Relaxed structures from a DFT study of N on O's site next to Sn on Ga's site in InGaZnO4 (P2/m)

They can include metastable forms and reference structures, such as a clean host or a free molecule. Learned potentials proposed many of the starting structures, and made any amorphous part.

A periodic cell (Ga23In24NO95SnZn24, charge +1, net moment 1 μB), relaxed in HSE06:
168
Lattice="-9.4983 3.2922 -8.6329 -2.0037 -9.8765 8.6329 -7.7547 6.5843 8.6329" pbc="T T T"
O -11.452 4.94 -5.398
O -8.619 3.289 -5.288
In -7.622 1.644 -4.301
In -10.487 -0.027 -4.238
In -10.489 3.313 -4.213
O -6.64 -0.006 -3.313
O -12.406 3.292 -3.283
O -9.541 -1.667 -3.171
O -9.549 1.64 -3.165
Zn -12.445 -0.004 -1.296
Zn -6.694 -0.002 -1.325
Ga -3.794 1.641 -1.258
Zn -12.447 3.295 -1.291
Zn -6.684 3.288 -1.32
Zn -12.445 6.592 -1.317
Ga -15.304 8.23 -1.261
Ga -9.549 -1.657 -1.22
Ga -9.549 1.641 -1.216
Ga -9.548 4.946 -1.219
O -10.467 -3.302 -1.035
O -10.46 -0.009 -1.044
O -4.704 -0.005 -1.044
O -10.459 3.294 -1.047
O -7.703 -1.65 -0.92
O -13.47 1.646 -0.934
O -7.703 1.643 -0.925
O -13.468 4.947 -0.93
O -9.523 -4.929 0.926
O -9.543 -1.651 0.929
O -9.545 1.642 0.92
O -3.796 1.657 0.934
O -15.288 4.929 0.932
O -9.542 4.938 0.926
O -15.288 8.233 0.937
O -12.548 -3.254 1.045
O -6.797 -3.298 1.043
O -3.898 -1.658 0.956
O -12.542 0.01 1.034
O -6.799 0.002 1.048
O -12.542 3.294 1.03
O -6.787 3.287 1.04
O -12.545 6.588 1.039
N -0.957 0.11 1.114
Sn -1.957 -1.656 1.239
Ga -7.702 -1.648 1.247
Ga -7.703 1.648 1.241
Ga -13.456 1.651 1.241
Ga -13.447 4.94 1.237
Ga -7.693 -4.941 1.25
Zn -10.564 -3.297 1.327
Ga -13.46 -1.621 1.251
Zn -10.563 -0.006 1.323
Zn -10.563 3.29 1.305
Zn -10.493 -6.565 1.354
Zn -4.858 -3.339 1.36
Zn -4.85 0.044 1.352
Zn -16.253 6.572 1.351
O -7.702 -4.939 3.195
O -13.455 -1.641 3.194
O -7.699 -1.648 3.191
O -13.456 1.647 3.182
O -7.704 1.647 3.187
O -13.452 4.94 3.182
O -7.694 4.932 3.17
O -13.458 8.237 3.188
O -10.611 -3.298 3.315
O -4.848 -3.287 3.34
O -1.948 -1.653 3.26
O -10.608 -0.005 3.306
O -4.845 -0.003 3.335
O -16.357 3.295 3.316
O -10.609 3.283 3.289
O -4.847 3.288 3.314
O -16.369 6.588 3.33
O -10.61 6.59 3.286
In -9.626 4.935 4.245
In -6.754 -6.583 4.32
In -9.626 -4.934 4.326
In -3.881 -4.943 4.338
In -12.503 -3.278 4.336
In -6.76 -3.294 4.327
In -15.378 -1.644 4.316
In -9.631 -1.646 4.313
In -12.506 0.003 4.313
In -6.761 0.002 4.318
In -15.379 1.646 4.318
In -9.632 1.642 4.301
In -3.884 1.651 4.345
In -12.507 3.287 4.292
In -6.751 3.292 4.301
In -15.375 4.933 4.32
In -12.506 6.592 4.288
In -3.908 -1.647 4.392
O -8.652 -6.584 5.325
O -2.905 -6.599 5.324
O -14.405 -3.283 5.331
O -8.658 -3.288 5.323
O -2.903 -3.296 5.343
O -14.402 0.003 5.318
O -8.659 0.005 5.316
O -14.394 3.293 5.316
O -8.663 3.306 5.299
O -5.798 -8.239 5.433
O -5.811 -4.94 5.445
O -11.555 -1.638 5.445
O -17.31 1.638 5.437
O -11.554 1.652 5.428
O -5.817 1.65 5.446
O -11.54 4.94 5.408
O -11.545 -4.917 5.469
O -5.827 -1.643 5.458
Zn -8.666 6.614 7.202
Zn -2.946 -6.587 7.314
Zn -8.694 -3.292 7.309
Zn -14.445 0.003 7.304
Zn -8.698 -0.006 7.302
Zn -14.448 3.289 7.303
Zn -8.678 3.252 7.256
Ga -11.596 4.939 7.306
Ga -5.807 -4.94 7.39
Ga -11.555 -1.639 7.388
Ga -5.817 -1.645 7.408
Ga -17.303 1.646 7.382
Ga -11.554 1.647 7.368
Ga -5.81 1.645 7.39
O -6.705 -6.594 7.585
O -12.467 -3.283 7.601
O -6.719 -3.296 7.593
O -18.225 -0.004 7.565
O -12.463 0.01 7.59
O -6.724 0.005 7.596
O -12.457 3.296 7.574
O -6.723 3.297 7.597
O -3.95 -8.265 7.698
O -9.706 -4.941 7.714
O -3.968 -4.944 7.698
O -15.472 -1.638 7.703
O -9.715 -1.648 7.704
O -15.463 1.646 7.692
O -9.717 1.647 7.701
O -9.725 4.953 7.725
O -5.799 -4.936 9.561
O -11.545 -1.637 9.562
O -5.798 -1.645 9.557
O -11.544 1.653 9.571
O -8.791 -3.295 9.676
O -14.542 0.003 9.673
O -8.791 -0.022 9.678
O -8.754 3.207 9.681
Ga -3.977 -8.144 9.931
Ga -9.698 -4.942 9.857
Zn -12.568 -3.285 9.93
Ga -9.706 -1.661 9.872
Ga -15.449 -1.642 9.872
Ga -9.716 1.582 9.905
Zn -6.821 -6.573 9.959
Zn -6.816 -3.292 9.951
Zn -12.568 0 9.952
Zn -6.813 -0.004 9.962
O -9.705 -1.647 11.818
O -9.705 1.647 11.842
O -6.849 -3.291 11.939
O -12.611 0.011 11.941
In -8.748 -3.295 12.922
In -11.636 -1.642 12.919
In -8.757 -0.011 12.958
O -10.663 -3.308 13.905
O -7.815 -4.941 14.064

A periodic cell (Ga23In24NO95SnZn24), relaxed in HSE06:
168
Lattice="-9.4983 3.2922 -8.6329 -2.0037 -9.8765 8.6329 -7.7547 6.5843 8.6329" pbc="T T T"
O -11.461 4.969 -5.406
O -8.586 3.292 -5.286
In -10.488 -0.021 -4.292
In -7.619 1.644 -4.288
In -10.489 3.312 -4.29
O -6.631 -0.006 -3.307
O -12.397 3.283 -3.313
O -9.546 -1.659 -3.179
O -9.555 1.644 -3.18
Zn -12.442 0 -1.324
Zn -6.678 -0.011 -1.316
Zn -12.445 3.29 -1.327
Zn -6.679 3.281 -1.31
Zn -12.453 6.597 -1.312
Ga -15.326 8.235 -1.252
Ga -9.548 -1.653 -1.232
Ga -9.551 1.641 -1.239
Ga -3.785 1.621 -1.245
Ga -9.552 4.943 -1.233
O -10.462 -3.296 -1.037
O -10.462 -0.007 -1.043
O -4.701 -0.025 -1.035
O -10.463 3.292 -1.042
O -7.706 -1.653 -0.925
O -13.463 1.645 -0.928
O -7.708 1.637 -0.933
O -13.464 4.939 -0.937
O -9.532 -4.924 0.94
O -9.541 -1.646 0.934
O -9.545 1.642 0.919
O -3.785 1.64 0.949
O -15.286 4.921 0.919
O -9.541 4.941 0.919
O -15.304 8.233 0.945
O -12.539 0.008 1.04
O -6.808 0 1.042
O -12.542 3.291 1.035
O -6.786 3.283 1.035
O -12.55 6.59 1.032
O -12.534 -3.258 1.058
O -6.805 -3.3 1.052
O -3.926 -1.649 1.164
Sn -1.953 -1.646 1.169
O -0.973 0.114 1.176
Ga -13.454 1.648 1.233
Ga -7.707 1.645 1.24
Ga -13.447 4.935 1.228
Ga -7.701 -4.94 1.258
Zn -10.557 -3.287 1.336
Ga -13.451 -1.626 1.254
Ga -7.701 -1.649 1.254
Zn -10.563 -0.002 1.321
Zn -10.563 3.29 1.295
Zn -16.26 6.561 1.349
Zn -10.51 -6.56 1.356
Zn -4.855 -3.336 1.356
Zn -4.856 0.039 1.355
O -7.701 -4.944 3.205
O -13.455 -1.634 3.199
O -7.7 -1.65 3.199
O -1.921 -1.646 3.223
O -13.458 1.641 3.18
O -7.701 1.64 3.181
O -13.463 4.939 3.169
O -7.691 4.936 3.164
O -13.456 8.238 3.186
O -10.605 -3.294 3.325
O -10.61 -0.005 3.308
O -16.355 3.294 3.316
O -10.606 3.283 3.278
O -4.849 3.297 3.312
O -16.34 6.584 3.34
O -10.606 6.591 3.278
O -4.867 -3.322 3.352
O -4.867 0.025 3.35
In -6.75 -6.59 4.328
In -9.623 -4.937 4.337
In -3.879 -4.949 4.347
In -12.506 -3.278 4.333
In -6.758 -3.299 4.339
In -15.382 -1.64 4.321
In -9.629 -1.646 4.318
In -3.896 -1.647 4.311
In -12.505 0.007 4.324
In -6.761 0.003 4.335
In -15.381 1.648 4.319
In -9.631 1.643 4.296
In -3.88 1.656 4.344
In -12.509 3.285 4.272
In -6.75 3.291 4.3
In -15.372 4.934 4.329
In -9.622 4.937 4.258
In -12.508 6.591 4.275
O -8.642 -6.587 5.339
O -2.905 -6.602 5.331
O -14.409 -3.275 5.338
O -8.655 -3.289 5.332
O -2.897 -3.283 5.321
O -14.405 0.006 5.324
O -8.662 0.003 5.319
O -14.392 3.289 5.315
O -8.654 3.289 5.27
O -5.799 -8.248 5.439
O -11.557 -1.637 5.447
O -17.307 1.641 5.438
O -11.553 1.66 5.432
O -5.815 1.658 5.45
O -11.565 4.936 5.358
O -5.811 -4.954 5.461
O -11.553 -4.925 5.459
O -5.811 -1.649 5.451
Zn -8.718 3.326 7.247
Zn -8.717 6.552 7.248
Zn -2.944 -6.591 7.317
Zn -8.692 -3.293 7.319
Zn -14.449 0.008 7.312
Zn -8.698 0.005 7.309
Zn -14.437 3.291 7.308
Ga -11.531 4.937 7.259
Ga -5.802 -4.951 7.401
Ga -11.557 -1.632 7.392
Ga -5.809 -1.648 7.394
Ga -17.309 1.644 7.385
Ga -11.545 1.667 7.383
Ga -5.815 1.651 7.392
O -6.701 -6.606 7.604
O -12.468 -3.282 7.597
O -6.712 -3.3 7.594
O -18.227 0.009 7.59
O -12.464 0.019 7.586
O -6.719 -0.002 7.585
O -12.46 3.314 7.592
O -6.726 3.294 7.594
O -3.951 -8.233 7.723
O -9.709 -4.945 7.707
O -3.959 -4.937 7.701
O -15.484 -1.634 7.71
O -9.715 -1.647 7.7
O -9.706 1.648 7.711
O -15.468 1.651 7.697
N -9.715 4.939 7.749
O -5.792 -4.94 9.564
O -11.546 -1.636 9.556
O -5.797 -1.648 9.558
O -11.542 1.646 9.572
O -8.789 -3.298 9.666
O -14.546 0.004 9.675
O -8.786 -0.029 9.678
O -8.729 3.177 9.802
Ga -3.953 -8.17 9.907
Ga -9.698 -4.945 9.857
Zn -12.568 -3.285 9.928
Ga -9.704 -1.661 9.872
Ga -15.461 -1.639 9.869
Ga -9.706 1.586 9.902
Zn -6.81 -6.587 9.957
Zn -6.812 -3.294 9.952
Zn -12.568 0.003 9.959
Zn -6.812 -0.007 9.963
O -9.703 -1.648 11.813
O -6.853 -3.289 11.939
O -12.612 0 11.947
O -9.719 1.618 11.854
In -8.753 -3.293 12.931
In -11.634 -1.648 12.931
In -8.758 -0.011 12.96
O -10.656 -3.294 13.904
O -7.817 -4.935 14.068

A periodic cell (Ga23In24NO95SnZn24, charge +1, net moment 1 μB), relaxed in DD-r2SCAN (24.7% exact exchange):
168
Lattice="-9.4467 3.2725 -8.5453 -1.9887 -9.8174 8.5453 -7.7065 6.545 8.5453" pbc="T T T"
O -11.387 4.91 -5.343
O -8.571 3.268 -5.233
In -7.58 1.634 -4.254
In -10.429 -0.028 -4.19
In -10.43 3.293 -4.165
O -6.602 -0.007 -3.273
O -12.336 3.273 -3.242
O -9.487 -1.66 -3.133
O -9.495 1.629 -3.126
Zn -12.372 -0.004 -1.271
Zn -6.654 -0.003 -1.301
Zn -12.374 3.276 -1.266
Zn -6.644 3.268 -1.296
Zn -12.372 6.553 -1.294
Ga -9.496 -1.649 -1.2
Ga -9.496 1.63 -1.196
Ga -3.773 1.632 -1.236
Ga -9.495 4.916 -1.199
Ga -15.218 8.18 -1.239
O -10.408 -3.284 -1.019
O -10.4 -0.01 -1.028
O -4.677 -0.004 -1.028
O -10.398 3.274 -1.031
O -7.66 -1.64 -0.909
O -13.394 1.636 -0.925
O -7.661 1.632 -0.914
O -13.392 4.918 -0.919
O -9.466 -4.899 0.919
O -9.486 -1.642 0.923
O -3.873 -1.648 0.945
O -9.488 1.631 0.915
O -3.773 1.647 0.927
O -15.198 4.898 0.925
O -9.485 4.908 0.921
O -15.198 8.182 0.93
O -6.758 -3.278 1.031
O -12.475 -3.233 1.033
O -12.469 0.011 1.022
O -6.76 0.001 1.036
O -12.47 3.273 1.019
O -6.748 3.266 1.027
O -12.473 6.548 1.027
N -0.949 0.109 1.111
Ga -7.646 -4.911 1.232
Ga -13.381 -1.611 1.234
Ga -7.655 -1.638 1.231
Sn -1.944 -1.648 1.229
Ga -13.376 1.641 1.226
Ga -7.657 1.638 1.225
Ga -13.367 4.91 1.221
Zn -10.426 -6.526 1.337
Zn -10.505 -3.278 1.308
Zn -4.831 -3.319 1.339
Zn -10.503 -0.007 1.304
Zn -4.823 0.043 1.331
Zn -10.504 3.269 1.286
Zn -16.161 6.531 1.331
O -13.376 1.636 3.15
O -13.372 4.91 3.15
O -7.647 4.901 3.137
O -7.656 -4.91 3.161
O -13.375 -1.63 3.161
O -7.653 -1.638 3.158
O -1.936 -1.645 3.234
O -7.657 1.637 3.154
O -10.549 6.55 3.249
O -13.379 8.188 3.155
O -10.548 -3.279 3.279
O -4.818 -3.266 3.303
O -10.546 -0.005 3.271
O -4.814 -0.005 3.299
O -16.261 3.274 3.281
O -10.547 3.261 3.254
O -4.818 3.268 3.279
O -16.274 6.548 3.296
In -9.569 4.904 4.201
In -12.432 6.552 4.248
In -6.713 -6.544 4.278
In -9.568 -4.905 4.285
In -3.856 -4.913 4.296
In -12.429 -3.258 4.293
In -6.719 -3.275 4.283
In -15.288 -1.635 4.275
In -9.574 -1.637 4.271
In -12.432 0.003 4.273
In -6.72 0.001 4.276
In -15.288 1.636 4.277
In -9.575 1.632 4.26
In -3.86 1.641 4.304
In -12.433 3.267 4.252
In -6.711 3.272 4.261
In -15.284 4.903 4.278
In -3.884 -1.638 4.354
O -2.887 -6.561 5.276
O -8.599 -6.545 5.278
O -14.32 -3.264 5.283
O -8.605 -3.269 5.274
O -2.885 -3.279 5.297
O -14.317 0.002 5.271
O -8.607 0.004 5.268
O -14.308 3.273 5.269
O -8.612 3.287 5.251
O -5.761 -8.19 5.382
O -11.476 -4.887 5.419
O -5.775 -4.91 5.394
O -11.487 -1.628 5.395
O -5.794 -1.633 5.408
O -17.209 1.627 5.387
O -11.485 1.642 5.38
O -5.782 1.64 5.396
O -11.471 4.911 5.359
Zn -8.612 6.574 7.132
Zn -8.639 -3.273 7.244
Zn -14.357 0.002 7.24
Zn -8.643 -0.007 7.238
Zn -8.625 3.233 7.193
Zn -14.36 3.268 7.24
Ga -11.527 4.91 7.243
Zn -2.926 -6.549 7.25
Ga -5.773 -4.91 7.322
Ga -11.487 -1.629 7.321
Ga -5.783 -1.636 7.34
Ga -17.202 1.634 7.316
Ga -11.486 1.637 7.303
Ga -5.776 1.635 7.324
O -6.663 -6.555 7.513
O -12.392 -3.264 7.531
O -6.677 -3.277 7.522
O -18.119 -0.004 7.496
O -12.388 0.009 7.52
O -6.682 0.005 7.525
O -12.381 3.276 7.504
O -6.681 3.277 7.526
O -3.925 -8.217 7.624
O -9.648 -4.912 7.636
O -3.944 -4.915 7.621
O -15.381 -1.629 7.626
O -9.657 -1.639 7.627
O -15.372 1.635 7.616
O -9.659 1.636 7.625
O -9.665 4.926 7.646
O -5.76 -4.907 9.468
O -11.473 -1.628 9.468
O -5.759 -1.636 9.464
O -11.471 1.643 9.476
O -8.737 -3.277 9.577
O -14.454 0.002 9.573
O -8.735 -0.023 9.577
O -8.699 3.185 9.581
Ga -3.95 -8.094 9.825
Ga -9.635 -4.914 9.754
Zn -12.493 -3.266 9.823
Zn -6.774 -3.272 9.844
Ga -9.643 -1.653 9.767
Ga -15.353 -1.633 9.769
Zn -12.493 0 9.844
Ga -9.653 1.571 9.799
Zn -6.78 -6.534 9.852
Zn -6.771 -0.005 9.856
O -9.643 -1.637 11.696
O -9.643 1.638 11.721
O -6.804 -3.272 11.816
O -12.534 0.012 11.817
In -8.692 -3.276 12.791
In -11.564 -1.632 12.786
In -8.701 -0.012 12.829
O -10.596 -3.288 13.764
O -7.765 -4.912 13.927

A periodic cell (Ga23In24NO95SnZn24), relaxed in DD-r2SCAN (24.7% exact exchange):
168
Lattice="-9.4467 3.2725 -8.5453 -1.9887 -9.8174 8.5453 -7.7065 6.545 8.5453" pbc="T T T"
O -11.397 4.94 -5.356
O -8.538 3.272 -5.237
In -10.429 -0.022 -4.248
In -7.578 1.634 -4.245
In -10.43 3.293 -4.246
O -6.594 -0.005 -3.27
O -12.328 3.263 -3.277
O -9.493 -1.65 -3.144
O -9.501 1.635 -3.146
Zn -12.369 0.001 -1.304
Zn -6.639 -0.01 -1.295
Zn -12.373 3.27 -1.308
Zn -6.639 3.261 -1.289
Zn -12.38 6.558 -1.292
Ga -9.496 -1.643 -1.214
Ga -9.499 1.631 -1.222
Ga -3.766 1.611 -1.226
Ga -9.499 4.915 -1.216
Ga -15.241 8.186 -1.233
O -10.402 -3.276 -1.024
O -10.402 -0.007 -1.031
O -4.675 -0.026 -1.018
O -10.403 3.274 -1.03
O -7.665 -1.643 -0.918
O -13.388 1.636 -0.921
O -7.666 1.628 -0.925
O -13.387 4.909 -0.93
O -9.475 -4.893 0.929
O -9.485 -1.635 0.924
O -9.489 1.633 0.91
O -3.761 1.631 0.938
O -15.196 4.89 0.909
O -9.484 4.911 0.911
O -15.214 8.183 0.934
O -6.767 -3.28 1.036
O -12.462 -3.237 1.043
O -12.467 0.008 1.024
O -6.77 0 1.026
O -12.47 3.271 1.021
O -6.747 3.264 1.02
O -12.478 6.55 1.019
Ga -7.654 -4.91 1.237
Ga -13.372 -1.616 1.235
Ga -7.655 -1.639 1.234
O -3.901 -1.639 1.157
Sn -1.938 -1.636 1.157
O -0.966 0.115 1.16
Ga -13.374 1.638 1.214
Ga -7.661 1.635 1.221
Ga -13.368 4.905 1.208
Zn -10.451 -6.521 1.332
Zn -10.498 -3.267 1.313
Zn -4.828 -3.316 1.329
Zn -10.504 -0.002 1.298
Zn -4.83 0.039 1.329
Zn -10.503 3.271 1.274
Zn -16.167 6.521 1.327
O -13.379 1.631 3.145
O -7.655 1.629 3.144
O -13.386 4.91 3.133
O -7.645 4.906 3.129
O -13.378 8.19 3.149
O -7.656 -4.915 3.167
O -13.376 -1.623 3.163
O -7.654 -1.64 3.162
O -1.906 -1.637 3.192
O -10.543 3.263 3.241
O -10.544 6.552 3.241
O -10.543 -3.274 3.286
O -4.838 -3.304 3.311
O -10.548 -0.005 3.27
O -4.839 0.027 3.31
O -16.259 3.275 3.279
O -4.819 3.278 3.274
O -16.244 6.545 3.302
In -12.436 3.266 4.227
In -9.566 4.907 4.217
In -12.435 6.552 4.229
In -6.71 -6.551 4.283
In -9.566 -4.907 4.291
In -3.856 -4.92 4.303
In -12.433 -3.257 4.288
In -6.718 -3.28 4.292
In -15.292 -1.63 4.277
In -9.572 -1.636 4.273
In -3.873 -1.638 4.262
In -12.431 0.007 4.281
In -6.721 0.003 4.29
In -15.291 1.638 4.275
In -9.575 1.633 4.251
In -3.857 1.646 4.3
In -6.709 3.271 4.254
In -15.282 4.904 4.286
O -8.601 3.268 5.218
O -2.887 -6.563 5.28
O -8.59 -6.547 5.287
O -14.324 -3.255 5.287
O -8.604 -3.27 5.28
O -2.88 -3.263 5.269
O -14.32 0.005 5.274
O -8.611 0.003 5.268
O -14.306 3.269 5.265
O -11.501 4.907 5.303
O -5.764 -8.2 5.387
O -11.485 -4.895 5.405
O -5.777 -4.925 5.407
O -11.489 -1.627 5.394
O -5.776 -1.639 5.396
O -17.206 1.631 5.386
O -5.78 1.649 5.397
O -11.485 1.651 5.381
Zn -14.36 0.007 7.246
Zn -8.642 0.003 7.242
Zn -14.349 3.272 7.242
Zn -8.661 3.301 7.179
Ga -11.465 4.907 7.189
Zn -8.66 6.518 7.18
Zn -2.922 -6.55 7.251
Ga -5.768 -4.921 7.33
Zn -8.638 -3.274 7.251
Ga -11.489 -1.622 7.322
Ga -5.774 -1.639 7.322
Ga -17.208 1.634 7.317
Ga -5.781 1.64 7.322
Ga -11.477 1.658 7.315
O -6.66 -6.567 7.529
O -12.394 -3.262 7.523
O -6.671 -3.28 7.519
O -18.119 0.009 7.518
O -12.388 0.019 7.512
O -6.676 -0.003 7.509
O -12.385 3.296 7.522
O -6.685 3.273 7.521
O -3.926 -8.183 7.644
O -9.652 -4.915 7.626
O -3.935 -4.907 7.621
O -15.394 -1.624 7.63
O -9.657 -1.638 7.62
O -15.377 1.641 7.618
O -9.647 1.637 7.633
N -9.657 4.91 7.662
O -5.754 -4.911 9.467
O -11.474 -1.626 9.459
O -5.759 -1.639 9.461
O -11.469 1.636 9.474
O -8.735 -3.279 9.564
O -14.458 0.004 9.572
O -8.73 -0.03 9.575
O -8.674 3.157 9.699
Ga -3.925 -8.12 9.799
Zn -6.769 -6.548 9.847
Ga -9.637 -4.915 9.751
Zn -12.494 -3.265 9.819
Zn -6.771 -3.274 9.842
Ga -9.643 -1.652 9.765
Ga -15.367 -1.63 9.763
Zn -12.494 0.003 9.849
Ga -9.644 1.575 9.794
Zn -6.77 -0.007 9.853
O -9.641 -1.637 11.69
O -9.658 1.607 11.729
O -6.808 -3.269 11.814
O -12.535 0 11.821
In -8.698 -3.274 12.799
In -11.562 -1.637 12.798
In -8.702 -0.012 12.828
O -10.589 -3.273 13.763
O -7.768 -4.906 13.928

A periodic cell (Ga23In24NO95SnZn24, charge +1, net moment 1 μB), relaxed in r2SCAN:
168
Lattice="-9.5138 3.2959 -8.5977 -2.0024 -9.8877 8.5977 -7.7605 6.5918 8.5977" pbc="T T T"
O -11.466 4.941 -5.383
O -8.637 3.292 -5.281
In -7.634 1.644 -4.285
In -10.502 -0.028 -4.219
In -10.506 3.316 -4.191
O -6.652 -0.006 -3.288
O -12.426 3.297 -3.255
O -9.553 -1.671 -3.151
O -9.559 1.641 -3.145
Zn -12.46 -0.002 -1.278
Zn -6.705 -0.001 -1.308
Zn -12.461 3.299 -1.271
Zn -6.695 3.294 -1.305
Zn -12.456 6.597 -1.301
Ga -9.564 -1.658 -1.206
Ga -9.564 1.643 -1.201
Ga -3.808 1.645 -1.24
Ga -9.562 4.952 -1.204
Ga -15.321 8.235 -1.244
O -10.485 -3.305 -1.017
O -10.478 -0.008 -1.031
O -4.72 -0.003 -1.027
O -10.477 3.299 -1.036
O -7.711 -1.651 -0.912
O -13.486 1.649 -0.927
O -7.712 1.647 -0.917
O -13.482 4.953 -0.921
O -9.537 -4.939 0.921
O -9.556 -1.652 0.926
O -3.904 -1.659 0.941
O -9.559 1.645 0.919
O -3.798 1.658 0.924
O -15.307 4.933 0.928
O -9.555 4.943 0.926
O -15.309 8.247 0.93
O -12.558 -3.26 1.03
O -6.801 -3.301 1.033
O -12.551 0.009 1.022
O -6.802 0.003 1.037
O -12.55 3.296 1.021
O -6.792 3.292 1.034
O -12.552 6.595 1.033
N -0.945 0.116 1.052
Ga -7.7 -4.948 1.234
Ga -13.474 -1.624 1.236
Ga -7.708 -1.649 1.234
Sn -1.951 -1.649 1.23
Ga -13.469 1.652 1.229
Ga -7.71 1.651 1.229
Ga -13.459 4.945 1.226
Zn -10.518 -6.572 1.338
Zn -10.577 -3.302 1.308
Zn -4.863 -3.344 1.341
Zn -10.577 -0.006 1.31
Zn -4.855 0.045 1.332
Zn -10.576 3.295 1.299
Zn -16.272 6.58 1.332
O -7.711 -4.946 3.176
O -13.469 -1.643 3.175
O -7.708 -1.65 3.174
O -13.47 1.647 3.166
O -7.712 1.648 3.17
O -13.467 4.944 3.166
O -7.705 4.942 3.164
O -13.475 8.246 3.17
O -10.622 -3.302 3.289
O -4.852 -3.289 3.315
O -1.949 -1.652 3.253
O -10.62 -0.004 3.285
O -4.848 -0.005 3.309
O -16.375 3.298 3.292
O -10.619 3.289 3.275
O -4.851 3.289 3.29
O -16.389 6.595 3.305
O -10.616 6.597 3.274
In -6.761 -6.591 4.301
In -9.636 -4.938 4.306
In -3.884 -4.948 4.319
In -12.516 -3.282 4.317
In -6.767 -3.298 4.308
In -15.395 -1.647 4.298
In -9.641 -1.648 4.297
In -12.519 0.002 4.3
In -6.767 0.002 4.301
In -15.396 1.647 4.3
In -9.642 1.644 4.288
In -3.887 1.652 4.328
In -12.52 3.29 4.28
In -6.758 3.294 4.285
In -15.392 4.938 4.302
In -9.636 4.942 4.25
In -12.521 6.598 4.274
In -3.912 -1.649 4.378
O -8.666 -6.592 5.311
O -2.904 -6.601 5.316
O -14.419 -3.289 5.319
O -8.667 -3.293 5.312
O -2.905 -3.301 5.335
O -14.418 0.001 5.309
O -8.668 0.004 5.307
O -14.411 3.295 5.307
O -8.669 3.305 5.294
O -5.811 -8.246 5.419
O -5.817 -4.945 5.43
O -11.566 -1.641 5.43
O -5.834 -1.645 5.444
O -17.325 1.646 5.422
O -5.821 1.65 5.432
O -11.565 1.652 5.418
O -11.559 4.945 5.398
O -11.554 -4.922 5.452
Zn -8.684 3.251 7.244
Zn -8.667 6.625 7.231
Zn -2.944 -6.587 7.297
Zn -8.702 -3.297 7.292
Zn -14.456 0 7.287
Zn -8.704 -0.011 7.285
Zn -14.462 3.292 7.286
Ga -11.615 4.943 7.297
Ga -5.817 -4.944 7.37
Ga -11.568 -1.643 7.371
Ga -5.825 -1.648 7.389
Ga -17.32 1.649 7.362
Ga -11.569 1.646 7.354
Ga -5.815 1.645 7.372
O -18.236 -0.004 7.53
O -6.721 -6.599 7.565
O -12.484 -3.289 7.58
O -6.731 -3.299 7.573
O -12.481 0.006 7.571
O -6.735 0.004 7.579
O -12.478 3.295 7.557
O -6.73 3.299 7.58
O -3.956 -8.26 7.653
O -9.714 -4.947 7.685
O -3.97 -4.947 7.671
O -9.722 -1.652 7.676
O -15.482 -1.644 7.677
O -15.474 1.647 7.667
O -9.724 1.643 7.679
O -9.734 4.951 7.679
O -5.804 -4.942 9.523
O -11.557 -1.643 9.524
O -5.803 -1.65 9.522
O -11.557 1.652 9.531
O -8.794 -3.301 9.633
O -14.549 0.001 9.627
O -8.793 -0.026 9.638
O -8.752 3.209 9.63
Ga -9.704 -4.947 9.819
Ga -9.712 -1.666 9.831
Ga -15.46 -1.644 9.823
Ga -3.969 -8.161 9.879
Zn -6.826 -6.582 9.907
Zn -12.578 -3.29 9.891
Zn -6.823 -3.296 9.906
Zn -12.579 -0.004 9.906
Zn -6.818 -0.005 9.911
Ga -9.72 1.583 9.851
O -9.716 -1.655 11.774
O -9.712 1.652 11.787
O -6.857 -3.296 11.885
O -12.619 0.007 11.888
In -8.756 -3.3 12.889
In -11.644 -1.646 12.886
In -8.762 -0.011 12.901
O -10.67 -3.31 13.89
O -7.814 -4.954 14.015
